Relaxed structures from a DFT study of interstitial C at the 1/2⟨110⟩ 60° dislocation in Ir (Fm-3m)

They can include metastable forms and reference structures, such as a clean host or a free molecule. Learned potentials proposed many of the starting structures, and made any amorphous part.

The defect in the dipole's cell (CIr630), relaxed in PBEsol with the first 420 atoms held:
631
Lattice="41.2196 0 -0.6772 1.2199 26.5685 0.7014 0 0 8.1259" pbc="T T T"
Ir 24.336 1.26 -0.314
Ir 26.027 3.374 -0.24
Ir 32.51 5.323 -0.163
Ir 27.737 5.492 -0.171
Ir 22.82 5.698 -0.175
Ir 40.429 3.069 -0.131
Ir 37.247 5.254 -0.142
Ir 34.148 7.5 -0.118
Ir 38.822 7.468 -0.115
Ir 29.502 7.641 -0.119
Ir 24.94 7.872 -0.109
Ir 20.484 8.04 -0.073
Ir 35.735 9.694 -0.085
Ir 40.367 9.702 -0.11
Ir 31.114 9.81 -0.072
Ir 26.536 10.019 -0.053
Ir 16.011 7.983 0.024
Ir 21.998 10.23 -0.01
Ir 23.564 12.403 0.025
Ir 17.475 10.246 0.074
Ir 19.005 12.484 0.07
Ir 15.953 14.682 0.139
Ir 20.551 14.695 0.09
Ir 22.118 16.889 0.12
Ir 12.946 10.178 0.213
Ir 14.444 12.432 0.158
Ir 11.351 14.57 0.23
Ir 11.497 7.925 0.259
Ir 9.859 12.287 0.304
Ir 23.893 25.694 0.313
Ir 8.376 9.992 0.387
Ir 5.27 12.09 0.448
Ir 6.76 14.384 0.36
Ir 3.665 16.476 0.445
Ir 2.274 7.549 0.544
Ir 6.922 7.704 0.468
Ir 3.773 9.811 0.503
Ir 2.172 14.21 0.516
Ir 2.463 0.949 0.604
Ir 3.997 3.19 0.607
Ir 0.762 5.301 0.563
Ir 5.506 5.436 0.586
Ir 0.671 11.952 0.553
Ir 7.292 1.122 0.678
Ir 8.803 3.365 0.669
Ir 10.305 5.602 0.677
Ir 12.145 1.304 0.775
Ir 17.028 1.386 0.948
Ir 13.699 3.519 0.879
Ir 21.9 1.357 1.022
Ir 18.641 3.585 1.041
Ir 23.597 3.489 1.104
Ir 15.245 5.711 1.092
Ir 34.88 5.274 1.2
Ir 39.614 5.263 1.228
Ir 30.131 5.398 1.186
Ir 25.317 5.599 1.183
Ir 20.22 5.746 1.175
Ir 36.484 7.469 1.239
Ir 41.159 7.496 1.235
Ir 31.819 7.558 1.235
Ir 27.206 7.746 1.238
Ir 18.258 8.008 1.315
Ir 22.705 7.995 1.259
Ir 38.051 9.682 1.26
Ir 28.818 9.905 1.289
Ir 24.265 10.141 1.319
Ir 3.972 20.985 1.343
Ir 19.733 10.259 1.379
Ir 25.842 12.299 1.363
Ir 21.284 12.469 1.398
Ir 22.851 14.649 1.43
Ir 5.482 23.209 1.39
Ir 6.988 25.452 1.382
Ir 13.752 7.978 1.495
Ir 15.216 10.219 1.49
Ir 16.726 12.467 1.462
Ir 13.652 14.636 1.533
Ir 18.251 14.704 1.465
Ir 15.171 16.891 1.512
Ir 19.802 16.921 1.481
Ir 12.038 19.034 1.535
Ir 16.707 19.131 1.51
Ir 21.382 19.122 1.511
Ir 8.789 21.141 1.481
Ir 13.537 21.285 1.504
Ir 18.272 21.353 1.531
Ir 10.291 23.387 1.456
Ir 15.081 23.522 1.514
Ir 11.82 25.629 1.454
Ir 12.154 12.372 1.579
Ir 9.054 14.484 1.645
Ir 10.546 16.768 1.584
Ir 7.398 18.868 1.626
Ir 19.867 23.557 1.579
Ir 16.652 25.742 1.564
Ir 21.483 25.749 1.647
Ir 9.222 7.81 1.74
Ir 10.664 10.097 1.656
Ir 7.565 12.187 1.735
Ir 5.95 16.577 1.71
Ir 6.079 9.893 1.807
Ir 4.466 14.286 1.794
Ir 0.049 0.886 1.904
Ir 1.602 3.119 1.934
Ir 3.131 5.362 1.928
Ir 4.603 7.618 1.871
Ir 1.461 9.747 1.895
Ir 2.972 12.011 1.86
Ir 4.875 1.031 1.997
Ir 6.399 3.274 1.99
Ir 7.892 5.521 1.958
Ir 9.719 1.218 2.072
Ir 11.224 3.461 2.081
Ir 14.583 1.353 2.225
Ir 19.468 1.397 2.347
Ir 16.165 3.555 2.34
Ir 12.782 5.647 2.277
Ir 24.336 1.26 2.395
Ir 21.138 3.581 2.435
Ir 26.027 3.374 2.469
Ir 32.51 5.323 2.546
Ir 27.737 5.492 2.538
Ir 17.706 5.741 2.507
Ir 22.82 5.698 2.534
Ir 40.429 3.069 2.577
Ir 37.247 5.254 2.567
Ir 34.148 7.5 2.59
Ir 38.822 7.468 2.594
Ir 29.502 7.641 2.589
Ir 24.94 7.872 2.6
Ir 20.484 8.04 2.636
Ir 35.735 9.694 2.624
Ir 40.367 9.702 2.598
Ir 31.114 9.81 2.636
Ir 16.011 7.983 2.732
Ir 26.536 10.019 2.656
Ir 21.998 10.23 2.698
Ir 23.564 12.403 2.733
Ir 3.046 23.114 2.665
Ir 4.559 25.355 2.693
Ir 17.475 10.246 2.783
Ir 19.005 12.484 2.778
Ir 15.953 14.682 2.848
Ir 20.551 14.695 2.799
Ir 17.486 16.921 2.847
Ir 22.118 16.889 2.828
Ir 6.395 21.055 2.807
Ir 11.166 21.22 2.848
Ir 7.888 23.301 2.78
Ir 12.688 23.464 2.837
Ir 9.407 25.544 2.772
Ir 12.946 10.178 2.922
Ir 14.444 12.432 2.867
Ir 11.351 14.57 2.938
Ir 12.857 16.839 2.896
Ir 9.711 18.96 2.923
Ir 14.371 19.093 2.871
Ir 19.045 19.142 2.863
Ir 15.905 21.333 2.87
Ir 20.639 21.343 2.898
Ir 17.475 23.554 2.904
Ir 14.233 25.7 2.857
Ir 11.497 7.925 2.968
Ir 9.859 12.287 3.013
Ir 8.244 16.68 2.993
Ir 22.258 23.529 2.953
Ir 23.893 25.694 3.022
Ir 19.07 25.762 2.969
Ir 8.376 9.992 3.096
Ir 6.76 14.384 3.069
Ir 5.106 18.754 3.079
Ir 6.922 7.704 3.177
Ir 3.773 9.811 3.212
Ir 5.27 12.09 3.156
Ir 2.172 14.21 3.225
Ir 3.665 16.476 3.154
Ir 2.463 0.949 3.312
Ir 3.997 3.19 3.316
Ir 0.762 5.301 3.272
Ir 5.506 5.436 3.295
Ir 2.274 7.549 3.253
Ir 0.671 11.952 3.262
Ir 7.292 1.122 3.386
Ir 8.803 3.365 3.377
Ir 10.305 5.602 3.386
Ir 12.145 1.304 3.484
Ir 13.699 3.519 3.587
Ir 17.028 1.386 3.657
Ir 21.9 1.357 3.731
Ir 18.641 3.585 3.749
Ir 23.597 3.489 3.813
Ir 15.245 5.711 3.801
Ir 34.88 5.274 3.908
Ir 39.614 5.263 3.937
Ir 30.131 5.398 3.894
Ir 25.317 5.599 3.892
Ir 20.22 5.746 3.883
Ir 36.484 7.469 3.947
Ir 41.159 7.496 3.944
Ir 31.819 7.558 3.943
Ir 27.206 7.746 3.947
Ir 18.258 8.008 4.023
Ir 22.705 7.995 3.968
Ir 38.051 9.682 3.968
Ir 28.818 9.905 3.998
Ir 24.265 10.141 4.028
Ir 19.733 10.259 4.088
Ir 25.842 12.299 4.071
Ir 21.284 12.469 4.106
Ir 22.851 14.649 4.139
Ir 3.972 20.985 4.051
Ir 5.482 23.209 4.098
Ir 6.988 25.452 4.091
Ir 13.752 7.978 4.203
Ir 15.216 10.219 4.199
Ir 16.726 12.467 4.17
Ir 13.652 14.636 4.241
Ir 18.251 14.704 4.174
Ir 15.171 16.891 4.221
Ir 19.802 16.921 4.19
Ir 12.038 19.034 4.244
Ir 16.707 19.132 4.218
Ir 21.382 19.122 4.219
Ir 8.789 21.141 4.19
Ir 13.537 21.285 4.213
Ir 18.272 21.353 4.239
Ir 10.291 23.387 4.164
Ir 15.081 23.522 4.222
Ir 11.82 25.629 4.163
Ir 12.154 12.372 4.288
Ir 10.546 16.768 4.292
Ir 7.398 18.868 4.335
Ir 19.867 23.557 4.287
Ir 16.652 25.742 4.273
Ir 9.222 7.81 4.449
Ir 10.664 10.097 4.365
Ir 7.565 12.187 4.444
Ir 9.054 14.484 4.353
Ir 5.95 16.577 4.419
Ir 21.483 25.749 4.355
Ir 6.079 9.893 4.516
Ir 4.466 14.286 4.503
Ir 0.049 0.886 4.613
Ir 1.602 3.119 4.642
Ir 3.131 5.362 4.637
Ir 4.603 7.618 4.579
Ir 1.461 9.747 4.604
Ir 2.972 12.011 4.569
Ir 4.875 1.031 4.705
Ir 6.399 3.274 4.699
Ir 7.892 5.521 4.667
Ir 9.719 1.218 4.78
Ir 11.224 3.461 4.79
Ir 14.583 1.353 4.933
Ir 16.165 3.555 5.048
Ir 12.782 5.647 4.985
Ir 24.336 1.26 5.103
Ir 19.468 1.397 5.056
Ir 21.138 3.581 5.144
Ir 26.027 3.374 5.178
Ir 27.737 5.492 5.246
Ir 17.706 5.741 5.216
Ir 22.82 5.698 5.243
Ir 40.429 3.069 5.286
Ir 32.51 5.323 5.254
Ir 37.247 5.254 5.275
Ir 34.148 7.5 5.299
Ir 38.822 7.468 5.302
Ir 29.502 7.641 5.298
Ir 24.94 7.872 5.308
Ir 20.484 8.04 5.344
Ir 35.735 9.694 5.333
Ir 40.367 9.702 5.307
Ir 31.114 9.81 5.345
Ir 16.011 7.983 5.441
Ir 26.536 10.019 5.365
Ir 21.998 10.23 5.407
Ir 23.564 12.403 5.442
Ir 3.046 23.114 5.374
Ir 4.559 25.355 5.402
Ir 17.475 10.246 5.492
Ir 19.005 12.484 5.487
Ir 20.551 14.695 5.508
Ir 22.118 16.889 5.537
Ir 6.395 21.055 5.516
Ir 7.888 23.301 5.489
Ir 12.688 23.464 5.546
Ir 9.407 25.544 5.481
Ir 12.946 10.178 5.63
Ir 14.444 12.432 5.576
Ir 11.351 14.57 5.647
Ir 15.953 14.682 5.556
Ir 12.857 16.839 5.605
Ir 17.486 16.921 5.556
Ir 9.711 18.96 5.631
Ir 14.371 19.093 5.58
Ir 19.045 19.142 5.572
Ir 11.166 21.22 5.557
Ir 15.905 21.333 5.579
Ir 20.639 21.343 5.607
Ir 17.475 23.554 5.613
Ir 14.233 25.7 5.565
Ir 11.497 7.925 5.676
Ir 9.859 12.287 5.722
Ir 8.244 16.68 5.702
Ir 22.258 23.529 5.662
Ir 23.893 25.694 5.73
Ir 19.07 25.762 5.678
Ir 8.376 9.992 5.804
Ir 6.76 14.384 5.778
Ir 5.106 18.754 5.788
Ir 6.922 7.704 5.885
Ir 3.773 9.811 5.921
Ir 5.27 12.09 5.865
Ir 2.172 14.21 5.933
Ir 3.665 16.476 5.862
Ir 2.463 0.949 6.021
Ir 3.997 3.19 6.024
Ir 0.762 5.301 5.981
Ir 5.506 5.436 6.003
Ir 2.274 7.549 5.961
Ir 0.671 11.952 5.971
Ir 7.292 1.122 6.095
Ir 8.803 3.365 6.086
Ir 10.305 5.602 6.094
Ir 12.145 1.304 6.192
Ir 13.699 3.519 6.296
Ir 17.028 1.386 6.366
Ir 21.9 1.357 6.439
Ir 23.597 3.489 6.521
Ir 18.641 3.585 6.458
Ir 15.245 5.711 6.509
Ir 34.88 5.274 6.617
Ir 39.614 5.263 6.645
Ir 30.131 5.398 6.603
Ir 25.317 5.599 6.6
Ir 20.22 5.746 6.592
Ir 36.484 7.469 6.656
Ir 41.159 7.496 6.652
Ir 31.819 7.558 6.652
Ir 27.206 7.746 6.655
Ir 18.258 8.008 6.732
Ir 22.705 7.995 6.677
Ir 38.051 9.682 6.677
Ir 28.818 9.905 6.707
Ir 24.265 10.141 6.737
Ir 19.733 10.259 6.796
Ir 25.842 12.299 6.78
Ir 21.284 12.469 6.815
Ir 22.851 14.649 6.848
Ir 3.972 20.985 6.76
Ir 5.482 23.209 6.807
Ir 6.988 25.452 6.799
Ir 13.752 7.978 6.912
Ir 15.216 10.219 6.908
Ir 16.726 12.467 6.879
Ir 18.251 14.704 6.882
Ir 15.171 16.891 6.929
Ir 19.802 16.921 6.899
Ir 16.707 19.132 6.927
Ir 21.382 19.122 6.928
Ir 8.789 21.141 6.899
Ir 13.537 21.285 6.922
Ir 18.272 21.353 6.948
Ir 10.291 23.387 6.873
Ir 15.081 23.522 6.931
Ir 11.82 25.629 6.871
Ir 12.154 12.372 6.997
Ir 13.652 14.636 6.95
Ir 10.546 16.768 7.001
Ir 7.398 18.868 7.043
Ir 12.038 19.034 6.952
Ir 19.867 23.557 6.996
Ir 16.652 25.742 6.982
Ir 10.664 10.097 7.074
Ir 9.054 14.484 7.062
Ir 5.95 16.577 7.128
Ir 21.483 25.749 7.064
Ir 9.222 7.81 7.158
Ir 6.079 9.893 7.224
Ir 7.565 12.187 7.153
Ir 4.466 14.286 7.211
Ir 0.049 0.886 7.322
Ir 3.131 5.362 7.346
Ir 4.603 7.618 7.288
Ir 1.461 9.747 7.313
Ir 2.972 12.011 7.277
Ir 4.875 1.031 7.414
Ir 1.602 3.119 7.351
Ir 6.399 3.274 7.407
Ir 7.892 5.521 7.376
Ir 9.719 1.218 7.489
Ir 11.224 3.461 7.498
Ir 14.583 1.353 7.642
Ir 12.782 5.647 7.694
Ir 19.468 1.397 7.765
Ir 16.165 3.555 7.757
Ir 21.138 3.581 7.852
Ir 17.706 5.741 7.925
Ir 3.046 23.114 8.083
Ir 4.559 25.355 8.11
Ir 6.395 21.055 8.225
Ir 7.888 23.301 8.198
Ir 9.407 25.544 8.19
Ir 12.857 16.839 8.313
Ir 17.486 16.921 8.265
Ir 9.711 18.96 8.34
Ir 14.371 19.093 8.289
Ir 19.045 19.142 8.28
Ir 11.166 21.22 8.266
Ir 15.905 21.333 8.287
Ir 20.639 21.343 8.316
Ir 12.688 23.464 8.254
Ir 17.475 23.554 8.321
Ir 14.233 25.7 8.274
Ir 8.244 16.68 8.411
Ir 22.258 23.529 8.371
Ir 19.07 25.762 8.387
Ir 5.106 18.754 8.497
Ir 34.02 0.86 -0.256
Ir 29.189 1.045 -0.289
Ir 38.854 0.859 -0.183
Ir 35.641 3.054 -0.19
Ir 30.857 3.165 -0.223
Ir 37.292 11.9 -0.065
Ir 38.822 14.131 -0.057
Ir 40.339 16.372 -0.079
Ir 41.811 18.616 -0.067
Ir 32.692 11.98 -0.033
Ir 28.117 12.181 -0.008
Ir 34.261 14.157 0.004
Ir 29.704 14.349 0.037
Ir 35.819 16.344 0.024
Ir 25.141 14.567 0.063
Ir 31.28 16.506 0.079
Ir 26.72 16.736 0.106
Ir 32.864 18.638 0.116
Ir 37.312 18.597 0.082
Ir 28.331 18.901 0.158
Ir 23.708 19.073 0.159
Ir 35.3 20.853 0.2
Ir 30.072 21.039 0.197
Ir 25.361 21.241 0.21
Ir 40.308 20.882 0.282
Ir 31.875 23.167 0.285
Ir 27.043 23.383 0.271
Ir 28.727 25.503 0.34
Ir 36.872 23.009 0.36
Ir 33.605 25.249 0.376
Ir 38.479 25.218 0.439
Ir 41.809 23.084 0.484
Ir 36.432 0.844 1.126
Ir 31.612 0.932 1.079
Ir 26.764 1.153 1.053
Ir 33.253 3.092 1.146
Ir 28.448 3.266 1.123
Ir 38.033 3.049 1.19
Ir 33.42 9.737 1.276
Ir 34.991 11.922 1.308
Ir 39.59 11.914 1.265
Ir 30.399 12.068 1.332
Ir 36.544 14.12 1.332
Ir 41.103 14.158 1.252
Ir 38.079 16.353 1.332
Ir 2.144 25.284 1.274
Ir 31.98 14.234 1.374
Ir 27.424 14.464 1.404
Ir 33.543 16.4 1.416
Ir 29.006 16.627 1.45
Ir 35.101 18.542 1.446
Ir 39.556 18.61 1.381
Ir 24.425 16.826 1.468
Ir 30.608 18.773 1.505
Ir 26.027 18.997 1.514
Ir 32.488 20.958 1.501
Ir 37.906 20.857 1.577
Ir 27.738 21.153 1.567
Ir 22.997 21.306 1.554
Ir 29.457 23.279 1.632
Ir 24.645 23.469 1.614
Ir 34.388 23.007 1.669
Ir 31.153 25.389 1.701
Ir 26.306 25.607 1.683
Ir 2.84 18.652 1.849
Ir 39.371 23.062 1.758
Ir 36.042 25.204 1.756
Ir 1.386 16.407 1.884
Ir 40.931 25.253 1.857
Ir 29.191 1.04 2.418
Ir 1.495 20.935 2.445
Ir 34.02 0.863 2.452
Ir 38.862 0.866 2.527
Ir 35.643 3.055 2.519
Ir 30.858 3.164 2.487
Ir 37.291 11.901 2.644
Ir 40.338 16.374 2.63
Ir 41.808 18.617 2.643
Ir 32.691 11.982 2.676
Ir 28.117 12.182 2.702
Ir 38.822 14.132 2.653
Ir 34.263 14.153 2.711
Ir 29.696 14.328 2.743
Ir 35.819 16.343 2.733
Ir 25.142 14.568 2.772
Ir 31.262 16.468 2.787
Ir 26.722 16.737 2.815
Ir 32.867 18.642 2.838
Ir 37.316 18.596 2.793
Ir 28.33 18.898 2.865
Ir 23.711 19.073 2.868
C 33.717 20.438 2.93
Ir 35.591 20.844 2.925
Ir 30.097 21.046 2.923
Ir 25.361 21.24 2.917
Ir 40.282 20.884 2.999
Ir 31.886 23.182 2.994
Ir 27.042 23.382 2.979
Ir 28.726 25.502 3.048
Ir 36.945 23.056 3.079
Ir 33.606 25.256 3.078
Ir 41.802 23.082 3.193
Ir 38.509 25.239 3.151
Ir 36.434 0.845 3.836
Ir 31.612 0.931 3.787
Ir 26.764 1.153 3.761
Ir 28.448 3.266 3.831
Ir 38.034 3.049 3.899
Ir 33.254 3.091 3.855
Ir 33.421 9.737 3.985
Ir 34.991 11.922 4.017
Ir 39.59 11.914 3.973
Ir 30.399 12.066 4.044
Ir 36.544 14.12 4.042
Ir 41.103 14.158 3.961
Ir 38.079 16.354 4.041
Ir 2.14 25.283 3.984
Ir 31.98 14.233 4.083
Ir 27.425 14.465 4.115
Ir 33.542 16.402 4.119
Ir 39.554 18.61 4.1
Ir 29.005 16.628 4.16
Ir 24.424 16.826 4.177
Ir 35.101 18.549 4.19
Ir 30.604 18.773 4.214
Ir 26.028 18.998 4.221
Ir 37.891 20.867 4.318
Ir 27.739 21.153 4.275
Ir 22.997 21.306 4.264
Ir 29.457 23.279 4.341
Ir 24.645 23.469 4.322
Ir 32.496 20.975 4.363
Ir 34.375 23.027 4.381
Ir 31.154 25.388 4.416
Ir 26.305 25.607 4.391
Ir 39.363 23.06 4.478
Ir 36.045 25.209 4.461
Ir 1.385 16.406 4.592
Ir 2.839 18.652 4.557
Ir 40.926 25.25 4.569
Ir 29.188 1.045 5.124
Ir 34.021 0.861 5.161
Ir 38.853 0.859 5.235
Ir 35.641 3.054 5.228
Ir 30.858 3.163 5.196
Ir 1.495 20.934 5.151
Ir 40.338 16.373 5.339
Ir 37.292 11.9 5.353
Ir 32.692 11.98 5.385
Ir 28.117 12.181 5.411
Ir 38.822 14.132 5.362
Ir 34.262 14.155 5.418
Ir 35.817 16.347 5.439
Ir 41.809 18.616 5.351
Ir 29.705 14.349 5.452
Ir 25.141 14.567 5.481
Ir 31.281 16.506 5.497
Ir 26.72 16.736 5.526
Ir 37.311 18.601 5.51
Ir 32.86 18.641 5.57
Ir 28.33 18.901 5.574
Ir 23.708 19.073 5.576
Ir 30.074 21.045 5.647
Ir 25.362 21.24 5.623
Ir 35.285 20.863 5.65
Ir 40.295 20.886 5.716
Ir 31.879 23.166 5.709
Ir 27.043 23.384 5.686
Ir 36.862 23.014 5.776
Ir 33.604 25.254 5.788
Ir 28.726 25.503 5.757
Ir 41.811 23.081 5.905
Ir 38.478 25.218 5.861
Ir 36.432 0.842 6.544
Ir 31.616 0.924 6.496
Ir 26.764 1.153 6.47
Ir 28.448 3.267 6.54
Ir 38.032 3.047 6.608
Ir 33.252 3.092 6.564
Ir 33.421 9.735 6.693
Ir 34.991 11.923 6.726
Ir 39.59 11.913 6.682
Ir 36.541 14.127 6.75
Ir 41.104 14.157 6.67
Ir 38.08 16.354 6.749
Ir 2.142 25.284 6.693
Ir 30.4 12.072 6.751
Ir 31.982 14.234 6.791
Ir 27.426 14.464 6.822
Ir 33.551 16.395 6.829
Ir 39.557 18.609 6.803
Ir 29.006 16.628 6.867
Ir 24.422 16.826 6.886
Ir 35.087 18.565 6.886
Ir 30.612 18.792 6.922
Ir 26.025 18.995 6.93
Ir 32.52 20.928 6.992
Ir 37.842 20.867 7.013
Ir 27.701 21.15 6.984
Ir 22.996 21.306 6.972
Ir 29.453 23.281 7.05
Ir 24.645 23.47 7.031
Ir 34.337 23.003 7.085
Ir 31.151 25.396 7.122
Ir 26.307 25.607 7.1
Ir 39.355 23.052 7.18
Ir 36.036 25.204 7.174
Ir 1.386 16.406 7.301
Ir 2.842 18.65 7.264
Ir 40.924 25.248 7.276
Ir 1.518 20.934 7.865
